Relaxed point defects in BPS4 (P21)

Each is one defect in a periodic cell, named by the atoms that it adds and removes. Nearby atoms may have rearranged, and its site needn't be the most stable one. Unless it was free, the lattice is the bulk crystal's, which may come from another functional.

S in place of one B atom (B7P8S33, charge +1), loosely relaxed in r2SCAN+rVV10:
48
Lattice="-5.4097 -7.595 4.8137 5.4097 -7.595 -4.8137 0.9472 0 10.929" pbc="T T T"
S 1.258 -11.428 -1.043
S 1.261 -3.887 -0.96
S 4.238 -9.301 -0.842
S 4.341 -5.998 -0.769
B 5.083 -7.686 -0.186
B 0.733 -11.482 0.825
B 0.73 -3.878 0.893
S -1.148 -11.221 1.233
S -1.175 -3.773 1.315
S 1.482 -9.787 1.422
S 1.321 -2.084 1.459
S 1.423 -13.117 1.552
S 1.615 -5.389 1.647
S 4.608 -7.74 1.702
P -0.485 -9.381 1.857
P -0.63 -1.954 2.028
S -3.591 -7.246 3.295
P 0.892 -13.226 3.538
P 1.079 -5.588 3.622
S -1.049 -9.22 3.826
S -0.898 -5.898 4.01
S 1.65 -7.46 4.219
S 1.654 -11.531 4.38
S 4.633 -9.454 4.428
S 1.895 -3.921 4.516
B -0.249 -7.645 4.575
S 5.69 -7.89 5.477
B 1.125 -11.463 6.254
B 1.311 -3.891 6.348
S -0.827 -7.689 6.421
S -0.739 -11.23 6.699
S -0.611 -3.69 6.665
S 1.875 -9.766 6.811
S 1.976 -2.148 6.948
S 1.945 -13.026 6.96
S 2.064 -5.449 7.131
P -0.082 -9.376 7.298
S 4.662 -7.935 7.343
P -0.003 -1.849 7.285
P 1.777 -13.214 8.981
S -3.879 -7.48 8.982
P 1.466 -5.588 9.09
S -0.616 -9.223 9.272
S -0.509 -5.941 9.479
S -0.304 -13.64 9.633
S 2.098 -7.439 9.69
B 0.202 -7.672 10.031
S -0.288 -7.708 11.888

S in place of one B atom (B7P8S33, charge +2, atomic moments summing to 0.6 μB), loosely relaxed in r2SCAN+rVV10:
48
Lattice="-5.4097 -7.595 4.8137 5.4097 -7.595 -4.8137 0.9472 0 10.929" pbc="T T T"
S 1.326 -3.942 -0.98
S 1.465 -11.337 -0.936
S 4.345 -9.26 -0.928
S 4.395 -5.998 -0.75
B 5.146 -7.683 -0.162
B 0.795 -11.46 0.891
B 0.823 -3.912 0.877
S -1.107 -11.276 1.221
S -1.071 -3.726 1.293
S 1.498 -2.146 1.449
S 1.469 -9.756 1.548
S 1.499 -13.093 1.627
S 4.571 -7.808 1.701
S 1.598 -5.478 1.653
P -0.525 -9.433 1.909
P -0.45 -1.923 1.96
P 0.951 -13.223 3.591
P 0.985 -5.657 3.611
S -1.159 -9.282 3.873
S -0.993 -6.001 4.044
S 1.578 -7.519 4.228
S 1.665 -11.467 4.395
S 4.553 -9.718 4.392
S 1.77 -3.985 4.495
B -0.303 -7.728 4.599
S 5.094 -7.852 5.219
B 1.439 -11.475 6.267
B 1.228 -3.981 6.338
S -0.862 -7.804 6.476
S -0.703 -3.801 6.605
S -0.519 -11.478 6.9
S 1.955 -9.707 6.856
S 1.876 -2.234 6.942
S 2.339 -12.928 6.991
S 2.02 -5.53 7.113
S 4.823 -7.898 7.223
P -0.109 -1.966 7.25
P 0.021 -9.34 7.432
S -0.499 -12.559 8.625
P 1.674 -12.906 8.911
S -3.795 -7.438 9.099
P 1.49 -5.636 9.096
S -0.562 -9.273 9.369
S -0.489 -5.983 9.517
S 2.112 -7.474 9.752
B 0.228 -7.679 10.13
S -0.342 -7.746 11.966
S -3.288 -7.101 14.48

B in place of one S atom (B9P8S31, charge +1), loosely relaxed in r2SCAN+rVV10:
48
Lattice="-5.4097 -7.595 4.8137 5.4097 -7.595 -4.8137 0.9472 0 10.929" pbc="T T T"
S 4.386 -9.203 -1.004
S 4.29 -5.959 -0.949
S 1.333 -3.923 -0.898
B 5.104 -7.598 -0.27
B 0.919 -11.659 0.548
S -0.988 -11.474 0.916
B 0.793 -3.842 0.939
S 1.671 -9.99 1.226
S -1.084 -7.992 1.285
S -1.097 -3.621 1.265
S 1.609 -13.211 1.416
S 1.512 -2.122 1.472
S 4.54 -7.683 1.581
S 1.535 -5.46 1.709
P -0.262 -9.805 1.807
P -0.473 -1.755 1.839
P 0.846 -13.098 3.306
P 1.053 -5.499 3.672
S -0.48 -10.055 3.881
S -0.936 -5.786 4.245
B 0.521 -11.525 4.394
S 4.715 -9.202 4.439
S 1.597 -7.346 4.488
S 4.861 -5.939 4.601
S 1.837 -3.872 4.593
B 5.581 -7.66 5.159
B -0.089 -7.117 5.164
B 0.82 -11.477 6.113
B 1.219 -3.84 6.436
S -0.981 -7.68 6.617
S 1.753 -9.791 6.656
S -0.677 -3.623 6.708
S 1.741 -13.032 6.786
S -0.936 -11.147 6.933
S 5.108 -7.693 7.039
S 1.907 -2.11 6.976
S 1.964 -5.434 7.225
P -0.088 -1.754 7.303
P -0.074 -9.377 7.447
P 1.39 -13.218 8.799
S -3.849 -7.246 8.949
P 1.463 -5.603 9.215
S -0.525 -9.239 9.439
S 2.342 -11.621 9.641
S 2.143 -7.465 9.782
S -0.462 -5.992 9.842
B 0.295 -7.725 10.283
S -3.378 -7.463 14.258

B in place of one S atom (B9P8S31, charge +3), loosely relaxed in r2SCAN+rVV10:
48
Lattice="-5.4097 -7.595 4.8137 5.4097 -7.595 -4.8137 0.9472 0 10.929" pbc="T T T"
S 1.321 -11.754 -1.01
S 4.091 -9.289 -0.844
S 4.319 -6.001 -0.622
B 4.997 -7.749 -0.125
B 0.671 -11.572 0.873
B 0.541 -3.699 0.878
S -1.184 -11.243 1.237
S -1.337 -3.622 1.249
S 1.467 -9.862 1.332
S 1.444 -5.257 1.529
S 1.367 -13.199 1.615
S 1.229 -2.033 1.558
P -0.477 -9.392 1.822
S 4.6 -7.801 1.834
P -0.749 -1.829 2.021
P 0.97 -5.488 3.538
P 0.864 -13.305 3.619
S -1.005 -9.219 3.802
S -0.968 -5.902 4.048
S 1.662 -7.343 4.068
S 1.739 -11.642 4.422
S 1.813 -3.816 4.45
B -0.204 -7.636 4.532
S 4.923 -6.012 4.79
B 5.612 -7.41 5.714
B 1.2 -11.527 6.265
B 1.291 -3.92 6.295
S -0.701 -7.733 6.407
S -0.648 -11.268 6.715
S -0.58 -3.703 6.703
S 2.008 -9.872 6.823
S 1.974 -13.206 6.991
S 2.059 -5.453 7.037
S 2.124 -2.142 6.995
S 4.697 -7.791 7.195
P 0.051 -9.418 7.292
P 0.002 -1.887 7.418
B 1.399 -2.026 8.799
P 1.454 -13.282 8.915
P 1.305 -5.564 8.92
S -3.965 -7.599 9.014
S -0.431 -9.262 9.291
S -0.619 -5.982 9.373
S 2.111 -7.226 9.72
S 1.962 -3.617 9.837
B 0.215 -7.631 10.04
S -0.291 -7.695 11.891
S -3.546 -7.973 14.617

B in place of one S atom (B9P8S31, charge -1), loosely relaxed in r2SCAN+rVV10:
48
Lattice="-5.4097 -7.595 4.8137 5.4097 -7.595 -4.8137 0.9472 0 10.929" pbc="T T T"
S 1.684 -3.907 -1.058
S 1.281 -11.538 -0.951
S 4.127 -9.218 -0.932
S 4.414 -5.962 -0.709
B 5.06 -7.738 -0.207
B 0.726 -4.005 0.596
B 0.773 -11.507 0.914
S -1.108 -11.286 1.304
S 0.94 -2.288 1.375
S 1.492 -9.783 1.471
S 1.708 -5.407 1.622
S 1.544 -13.079 1.685
S 4.583 -7.772 1.683
P -1.079 -1.877 1.802
P -0.477 -9.429 1.904
P 1.041 -5.535 3.535
P 0.972 -13.254 3.653
S -1.02 -9.212 3.879
S -0.94 -5.902 3.955
S 1.646 -7.385 4.205
S 1.741 -3.831 4.444
S 1.781 -11.574 4.52
S 4.774 -9.245 4.553
B -0.239 -7.606 4.57
S 4.827 -5.903 4.649
B 5.479 -7.617 5.314
B 1.241 -3.86 6.311
B 1.219 -11.439 6.375
S -0.787 -7.643 6.432
S -0.664 -11.166 6.753
S -0.633 -3.698 6.782
S 1.95 -9.711 6.916
S 1.928 -2.147 6.925
S 2.09 -5.438 6.977
S 1.978 -13.02 7.132
S 4.975 -7.531 7.132
P -0.021 -9.31 7.341
P -0.047 -1.825 7.402
S -3.86 -7.535 9.034
P 1.699 -5.492 8.98
P 1.406 -13.195 9.094
S -0.613 -9.114 9.293
S 2.122 -7.391 9.75
B 0.12 -5.858 9.972
B 0.186 -7.572 10.099
S -0.116 -4.688 11.296
S -0.322 -7.783 11.962
S -3.419 -7.445 14.543

B in place of one S atom (B9P8S31, charge -3), loosely relaxed in r2SCAN+rVV10:
48
Lattice="-5.4097 -7.595 4.8137 5.4097 -7.595 -4.8137 0.9472 0 10.929" pbc="T T T"
S 1.536 -4.012 -1.056
S 1.345 -11.543 -0.941
S 4.186 -9.118 -0.911
S 4.468 -5.906 -0.733
B 5.111 -7.664 -0.178
B 0.531 -3.995 0.572
B 0.841 -11.522 0.927
S -1.072 -7.74 1.059
S -1.034 -11.298 1.317
S 0.88 -2.267 1.321
S 1.574 -9.826 1.52
S 1.544 -5.431 1.587
S 1.615 -13.105 1.675
S 4.627 -7.676 1.705
P -1.111 -1.833 1.83
P -0.399 -9.428 1.927
P 1.002 -5.556 3.529
P 1.037 -13.241 3.642
S -0.97 -9.257 3.904
S -0.963 -5.958 4.048
S 1.658 -7.396 4.212
S 1.673 -3.819 4.387
S 1.866 -11.591 4.528
S 4.801 -9.175 4.537
B -0.213 -7.657 4.631
S 4.857 -5.84 4.691
B 5.489 -7.563 5.345
B 1.274 -3.848 6.295
B 1.241 -11.516 6.351
S -0.74 -7.714 6.488
S -0.637 -11.272 6.674
S -0.616 -3.614 6.785
S 1.956 -2.085 6.889
S 1.95 -9.821 6.972
S 2.112 -5.354 6.951
S 2.005 -13.102 7.128
S 4.962 -7.473 7.148
P -0.029 -9.416 7.409
P -0.006 -1.758 7.386
P 1.409 -5.602 9.035
P 1.446 -13.187 9.085
S -3.807 -7.514 9.053
S -0.655 -9.183 9.305
S 2.029 -7.566 9.323
B -0.09 -5.852 10.037
B 0.272 -7.496 10.131
S -0.338 -4.502 11.245
S -3.397 -7.424 14.585

B in place of one S atom (B9P8S31, charge +2, atomic moments summing to 0.6 μB), loosely relaxed in r2SCAN+rVV10:
48
Lattice="-5.4097 -7.595 4.8137 5.4097 -7.595 -4.8137 0.9472 0 10.929" pbc="T T T"
S 1.285 -11.31 -1.011
S 4.173 -9.26 -0.869
S 4.354 -5.995 -0.629
B 5.082 -7.729 -0.15
B 0.704 -11.403 0.843
B 0.563 -3.798 0.911
S -1.182 -11.197 1.235
S -1.313 -3.637 1.259
S 1.416 -9.692 1.445
S 1.42 -5.389 1.546
S 1.392 -13.055 1.568
S 1.316 -2.177 1.607
S 4.727 -7.823 1.825
P -0.563 -9.344 1.866
P -0.656 -1.849 1.993
P 0.885 -13.223 3.572
P 0.932 -5.56 3.552
S -1.124 -9.2 3.829
S -1.029 -5.898 4.029
S 1.566 -7.409 4.145
S 1.693 -11.536 4.39
S 1.84 -3.937 4.461
B -0.32 -7.635 4.574
B 5.776 -7.478 5.6
B 1.179 -11.443 6.255
B 1.288 -4.029 6.296
S -0.853 -7.708 6.433
S -0.594 -3.769 6.638
S -0.688 -11.241 6.696
S 1.91 -9.728 6.79
S 2.03 -13.005 6.999
S 2.133 -2.321 7.001
S 4.858 -7.812 7.121
S 2.025 -5.582 7.057
P -0.054 -9.384 7.295
P 0.028 -1.975 7.398
B 1.395 -2.2 8.818
S -3.897 -7.514 8.948
P 1.283 -5.661 8.945
P 1.698 -13.05 8.998
S -0.568 -9.271 9.291
S -0.661 -5.993 9.387
S -0.243 -13.534 9.664
S 2.023 -7.344 9.758
S 1.966 -3.784 9.846
B 0.108 -7.665 10.068
S -0.434 -7.685 11.908
S -3.505 -8.219 14.493

B in place of one S atom (B9P8S31, charge -2, atomic moments summing to 0.5 μB), loosely relaxed in r2SCAN+rVV10:
48
Lattice="-5.4097 -7.595 4.8137 5.4097 -7.595 -4.8137 0.9472 0 10.929" pbc="T T T"
S 1.598 -4.005 -1.066
S 1.337 -11.533 -0.935
S 4.182 -9.174 -0.898
S 4.46 -5.923 -0.718
B 5.1 -7.693 -0.185
B 0.579 -4.031 0.56
B 0.83 -11.509 0.933
S -1.109 -7.746 1.037
S -1.05 -11.276 1.312
S 0.88 -2.3 1.31
S 1.562 -9.807 1.513
S 1.59 -5.431 1.589
S 1.595 -13.09 1.694
S 4.609 -7.705 1.697
P -1.104 -1.858 1.832
P -0.411 -9.42 1.924
P 1.002 -5.551 3.522
P 1.023 -13.239 3.662
S -0.987 -9.249 3.898
S -0.966 -5.945 4.008
S 1.644 -7.39 4.199
S 1.684 -3.826 4.402
S 1.83 -11.572 4.543
S 4.787 -9.195 4.548
B -0.23 -7.643 4.606
S 4.856 -5.859 4.688
B 5.49 -7.585 5.342
B 1.231 -3.839 6.294
B 1.236 -11.468 6.383
S -0.757 -7.683 6.468
S -0.651 -11.207 6.739
S -0.643 -3.631 6.781
S 1.935 -2.111 6.898
S 1.956 -9.763 6.968
S 2.06 -5.388 6.958
S 4.965 -7.504 7.149
S 1.99 -13.051 7.154
P -0.02 -9.36 7.395
P -0.029 -1.773 7.398
P 1.538 -5.58 8.981
P 1.439 -13.186 9.116
S -3.815 -7.509 9.069
S -0.629 -9.145 9.324
S 2.11 -7.522 9.462
B -0.059 -5.871 9.925
B 0.263 -7.557 10.092
S -0.278 -4.582 11.201
S -3.403 -7.436 14.58

B in place of one P atom (B9P7S32, charge -2), loosely relaxed in r2SCAN+rVV10:
48
Lattice="-5.4097 -7.595 4.8137 5.4097 -7.595 -4.8137 0.9472 0 10.929" pbc="T T T"
S 1.264 -11.538 -0.964
S 4.347 -9.21 -0.967
S 1.289 -3.95 -0.965
B 5.213 -7.572 -0.275
B 0.757 -11.57 0.926
B 0.753 -3.882 0.892
S -1.166 -11.246 1.248
S -1.127 -3.658 1.271
S 1.45 -9.755 1.435
S 1.474 -2.175 1.464
S 4.638 -7.721 1.626
S 1.452 -13.067 1.728
S 1.541 -5.457 1.657
P -0.51 -9.42 1.839
P -0.505 -1.798 1.91
B 0.979 -13.193 3.596
P 0.976 -5.61 3.621
S -1.098 -9.239 3.807
S -0.887 -13.495 4.035
S -0.997 -5.951 4.046
S 1.592 -7.468 4.223
S 1.764 -11.649 4.42
S 4.807 -9.258 4.5
S 1.764 -3.941 4.502
B -0.303 -7.693 4.59
S 4.891 -5.97 4.693
B 5.602 -7.691 5.251
B 1.241 -11.5 6.195
S -0.827 -7.76 6.44
B 1.219 -3.884 6.366
S -0.679 -11.26 6.629
S -0.66 -3.659 6.734
S 1.929 -9.776 6.846
S 1.943 -2.18 6.929
S 1.981 -13.053 7.08
S 5.086 -7.738 7.11
S 2.01 -5.46 7.12
P -0.032 -9.448 7.299
P -0.041 -1.785 7.335
S -3.797 -7.351 8.95
P 1.459 -13.192 9.051
P 1.451 -5.626 9.089
S -0.61 -9.276 9.271
S -0.53 -5.976 9.468
S 2.071 -7.478 9.696
B 0.174 -7.705 10.033
S -0.36 -7.745 11.885
S -3.34 -7.464 14.48

B in place of one P atom (B9P7S32, charge -1, atomic moments summing to 0.7 μB), loosely relaxed in r2SCAN+rVV10:
48
Lattice="-5.4097 -7.595 4.8137 5.4097 -7.595 -4.8137 0.9472 0 10.929" pbc="T T T"
S 1.288 -11.534 -0.975
S 4.426 -9.193 -0.955
S 1.278 -3.95 -0.975
B 5.189 -7.55 -0.228
B 0.764 -11.569 0.907
B 0.757 -3.878 0.887
S -1.152 -11.264 1.23
S -1.122 -3.64 1.288
S 1.483 -2.15 1.418
S 1.471 -9.79 1.451
S 4.597 -7.717 1.637
S 1.539 -5.453 1.642
S 1.479 -13.086 1.699
P -0.5 -9.439 1.839
P -0.486 -1.778 1.89
B 0.945 -13.15 3.518
P 0.972 -5.616 3.607
S -1.06 -9.274 3.818
S -0.887 -13.475 4.017
S -1 -5.974 4.038
S 1.604 -7.469 4.208
S 1.763 -11.696 4.434
S 4.792 -9.247 4.486
S 1.754 -3.945 4.491
B -0.284 -7.703 4.587
S 4.885 -5.954 4.693
B 5.588 -7.681 5.243
B 1.214 -11.528 6.243
S -0.806 -7.76 6.441
B 1.21 -3.884 6.352
S -0.681 -11.273 6.643
S -0.674 -3.659 6.723
S 1.928 -9.81 6.857
S 1.929 -2.168 6.91
S 1.97 -13.093 7.091
S 5.071 -7.729 7.102
S 1.998 -5.458 7.107
P -0.035 -9.447 7.31
P -0.051 -1.793 7.327
P 1.454 -13.192 9.077
S -3.788 -7.216 9.093
P 1.447 -5.627 9.077
S -0.628 -9.278 9.277
S -0.53 -5.978 9.488
S 2.062 -7.487 9.676
B 0.171 -7.713 10.042
S -0.347 -7.757 11.901
S -3.347 -7.467 14.479

P in place of one S atom (B8P9S31, charge -1), loosely relaxed in r2SCAN+rVV10:
48
Lattice="-5.4097 -7.595 4.8137 5.4097 -7.595 -4.8137 0.9472 0 10.929" pbc="T T T"
S 1.293 -11.531 -0.971
S 4.315 -9.272 -0.994
S 1.387 -3.95 -0.997
S 4.421 -5.979 -0.808
B 5.12 -7.702 -0.241
B 0.787 -3.867 0.81
B 0.763 -11.488 0.893
S -1.121 -3.658 1.138
S -1.118 -11.274 1.281
S 1.477 -2.154 1.44
S 1.486 -9.78 1.462
S 1.553 -13.061 1.646
S 4.58 -7.741 1.613
S 1.533 -5.446 1.623
P -0.494 -9.412 1.9
P -0.502 -1.83 1.853
P 0.99 -13.215 3.612
P 0.987 -5.598 3.59
S -1.065 -9.257 3.874
S -0.984 -5.96 4.039
S 1.61 -7.454 4.208
S 1.733 -11.519 4.478
S 4.817 -9.252 4.459
S 1.767 -3.923 4.459
B -0.273 -7.681 4.611
S 4.889 -5.959 4.677
B 5.599 -7.687 5.231
B 1.212 -11.475 6.336
B 1.245 -3.898 6.329
S -0.786 -7.723 6.473
S -0.672 -11.252 6.721
S -0.654 -3.656 6.698
S 1.93 -9.762 6.903
S 1.944 -2.142 6.87
S 2.009 -13.041 7.103
S 5.077 -7.747 7.085
S 2.033 -5.421 7.096
P -0.027 -1.811 7.304
P -0.044 -9.405 7.371
S -3.805 -7.474 9.045
P 1.452 -13.195 9.067
P 1.356 -5.589 9.09
S -0.599 -9.281 9.319
S 2.06 -7.449 9.623
P -0.625 -5.903 9.585
B 0.183 -7.649 10.049
S -0.285 -7.741 11.914
S -3.331 -7.455 14.484

P in place of one B atom (B7P9S32, charge +2), loosely relaxed in r2SCAN+rVV10:
48
Lattice="-5.4097 -7.595 4.8137 5.4097 -7.595 -4.8137 0.9472 0 10.929" pbc="T T T"
S 1.314 -11.471 -0.973
S 4.29 -9.262 -0.952
S 1.297 -3.927 -1.007
S 4.404 -5.971 -0.779
B 5.129 -7.677 -0.225
B 0.765 -3.898 0.839
B 0.74 -11.466 0.912
S -1.147 -3.69 1.233
S -1.135 -11.252 1.278
S 1.457 -2.148 1.433
S 1.467 -9.755 1.463
S 1.523 -13.059 1.62
S 4.599 -7.758 1.647
S 1.539 -5.457 1.614
P -0.513 -9.39 1.895
P -0.489 -1.918 1.946
P 0.972 -13.211 3.593
P 0.984 -5.619 3.586
S -1.091 -9.25 3.862
S -0.982 -5.956 4.061
S 1.607 -7.47 4.198
S 1.756 -11.523 4.447
S 4.75 -9.383 4.444
S 1.804 -3.955 4.463
B -0.278 -7.69 4.615
P 5.556 -7.689 5.255
B 1.231 -11.455 6.299
B 1.269 -3.938 6.313
S -0.799 -7.741 6.473
S -0.639 -11.275 6.742
S -0.646 -3.707 6.659
S 1.954 -9.763 6.889
S 1.969 -2.184 6.88
S 2.043 -13.05 7.053
S 2.026 -5.49 7.094
S 4.985 -7.751 7.23
P 0.004 -1.866 7.2
P -0.022 -9.404 7.361
P 1.545 -13.082 9
S -3.815 -7.474 9.019
P 1.459 -5.622 9.068
S -0.59 -9.26 9.324
S -0.521 -13.432 9.427
S -0.513 -5.961 9.498
S 2.086 -7.461 9.699
B 0.195 -7.683 10.073
S -0.333 -7.724 11.932
S -3.256 -7.432 14.455

P in place of one B atom (B7P9S32, charge +1, atomic moments summing to 0.6 μB), loosely relaxed in r2SCAN+rVV10:
48
Lattice="-5.4097 -7.595 4.8137 5.4097 -7.595 -4.8137 0.9472 0 10.929" pbc="T T T"
S 1.318 -11.428 -1.001
S 1.26 -3.91 -0.987
S 4.299 -9.3 -0.872
S 4.379 -5.985 -0.758
B 5.113 -7.689 -0.194
B 0.748 -11.469 0.861
B 0.731 -3.879 0.867
S -1.137 -11.239 1.236
S -1.166 -3.72 1.293
S 1.377 -2.109 1.43
S 1.471 -9.765 1.457
S 1.471 -13.089 1.586
S 1.567 -5.419 1.624
S 4.618 -7.758 1.679
P -0.507 -9.394 1.872
P -0.576 -1.905 1.989
P 0.933 -13.217 3.567
P 1.017 -5.605 3.594
S -1.086 -9.243 3.837
S -0.96 -5.932 4.018
S 1.608 -7.468 4.2
S 1.708 -11.526 4.41
S 4.668 -9.399 4.441
S 1.839 -3.948 4.484
B -0.282 -7.67 4.584
P 5.724 -7.821 5.39
B 1.189 -11.446 6.274
B 1.272 -3.921 6.326
S -0.832 -7.717 6.438
S -0.682 -11.248 6.708
S -0.639 -3.717 6.665
S 1.911 -9.741 6.844
S 1.954 -2.183 6.919
S 2.018 -13.01 7.004
S 2.036 -5.478 7.109
P -0.057 -9.387 7.321
S 4.803 -7.839 7.293
P -0.024 -1.876 7.281
P 1.664 -13.133 8.997
S -3.837 -7.47 9.005
P 1.455 -5.611 9.075
S -0.611 -9.251 9.291
S -0.519 -5.961 9.484
S -0.362 -13.555 9.56
S 2.083 -7.457 9.694
B 0.19 -7.686 10.047
S -0.325 -7.727 11.904
S -2.874 -7.303 14.312
